Relaxed structures: Si0.9375Ge0.0625/Si0.875Ge0.03125Sn0.09375 on Si0.75Ge0.25(001)

Each layer is strained to the substrate's lattice, and an alloy is one quasirandom cell.

Bulk Si0.875Ge0.03125Sn0.09375, strained in its (001) plane (1 Ge, 28 Si and 3 Sn atoms), relaxed in r2SCAN+rVV10:
32
Lattice="7.7584 0 0 0 7.7584 0 0 0 11.1562" pbc="T T T"
Si 0.034 0.015 0.749
Ge 3.839 0.014 0.749
Si 0.021 3.856 0.732
Si 3.857 3.855 0.726
Si 1.911 0.017 2.132
Si 1.92 3.857 2.095
Si 5.838 3.878 2.066
Si 5.841 7.756 2.111
Si 1.918 1.938 3.436
Si 1.915 5.819 3.434
Si 5.843 1.961 3.461
Si 5.841 5.796 3.462
Si 3.845 2.028 4.726
Si 3.858 5.736 4.749
Si 0.042 1.932 4.836
Si 0.021 5.839 4.859
Si 0.132 3.872 6.148
Si 3.73 3.868 6.133
Si 0.034 0.026 6.261
Sn 3.866 0.018 6.263
Sn 5.808 3.774 7.545
Si 5.949 0.124 7.682
Si 1.928 3.876 7.656
Si 1.831 7.755 7.78
Si 1.919 1.958 9.084
Si 1.912 5.792 9.093
Si 5.845 1.87 9.188
Sn 5.839 5.895 9.186
Si 0.025 1.943 10.514
Si 3.86 1.942 10.466
Si 0.136 5.808 10.615
Si 3.742 5.801 10.563

A superlattice of the two layers (4 Ge, 89 Si and 3 Sn atoms), relaxed in r2SCAN:
96
Lattice="7.7584 0 0 0 7.7584 0 0 0 32.9661" pbc="T T T"
Si 3.893 3.882 0.625
Si 7.745 3.881 0.635
Si 3.888 7.749 0.629
Si 7.751 7.75 0.623
Si 1.943 3.879 1.967
Si 5.816 3.883 1.999
Si 5.82 7.749 1.992
Si 1.939 7.753 1.976
Si 1.942 1.943 3.325
Si 5.816 1.936 3.342
Si 1.94 5.811 3.332
Si 5.818 5.818 3.356
Si 0.006 1.942 4.683
Si 3.873 1.941 4.695
Si 0.008 5.813 4.698
Si 3.872 5.814 4.7
Si 0.026 0.006 6.032
Si 3.852 0 6.042
Si 0.002 3.871 6.053
Si 3.877 3.877 6.063
Si 1.935 0.005 7.415
Ge 5.822 0.004 7.414
Si 1.934 3.874 7.416
Si 5.824 3.874 7.416
Si 1.938 1.94 8.781
Si 5.819 1.964 8.804
Si 1.914 5.819 8.759
Si 5.843 5.794 8.782
Si 0.005 1.942 10.147
Si 3.872 1.946 10.148
Si 0.005 5.818 10.147
Ge 3.873 5.814 10.149
Si 0.001 0.003 11.507
Si 3.877 0.027 11.52
Si 0.008 3.878 11.503
Si 3.869 3.854 11.533
Si 1.94 0.007 12.874
Si 5.817 0.008 12.865
Si 1.93 3.876 12.882
Si 5.826 3.874 12.856
Si 1.933 1.94 14.242
Si 5.823 1.946 14.224
Si 1.939 5.823 14.229
Si 5.817 5.816 14.204
Si 7.748 1.935 15.592
Si 3.886 1.97 15.581
Si 3.89 5.794 15.57
Si 7.744 5.829 15.571
Si 7.75 3.89 16.916
Si 3.886 3.888 16.965
Ge 3.898 7.756 16.953
Si 7.736 7.753 16.951
Si 1.908 3.897 18.281
Si 5.85 3.885 18.312
Si 1.912 7.749 18.288
Si 5.843 0.001 18.374
Si 1.91 1.937 19.598
Si 5.846 1.968 19.706
Si 1.911 5.831 19.656
Si 5.844 5.798 19.713
Si 3.824 2.028 20.938
Si 3.851 5.738 20.984
Si 0.058 1.931 21.055
Si 0.027 5.845 21.099
Si 0.14 3.869 22.379
Si 3.722 3.863 22.362
Si 0.04 0.032 22.499
Sn 3.861 0.025 22.5
Sn 5.809 3.771 23.779
Si 5.952 0.126 23.926
Si 1.927 3.875 23.898
Si 1.829 7.756 24.028
Si 1.916 1.962 25.331
Si 1.909 5.788 25.342
Si 5.851 1.872 25.439
Sn 5.846 5.893 25.441
Si 3.856 1.938 26.711
Si 0.033 1.948 26.779
Si 3.736 5.803 26.814
Si 0.145 5.798 26.887
Si 3.853 3.849 28.126
Si 0.053 0.017 28.169
Ge 3.823 0.017 28.164
Si 0.029 3.849 28.187
Si 1.954 3.842 29.545
Si 5.808 3.873 29.487
Si 5.841 7.754 29.491
Si 1.913 0.026 29.597
Si 1.942 1.946 30.942
Si 5.819 1.935 30.857
Si 1.941 5.803 30.884
Si 5.819 5.814 30.852
Si 3.888 5.816 32.227
Si 7.751 5.806 32.229
Si 3.9 1.934 32.25
Si 7.74 1.944 32.25
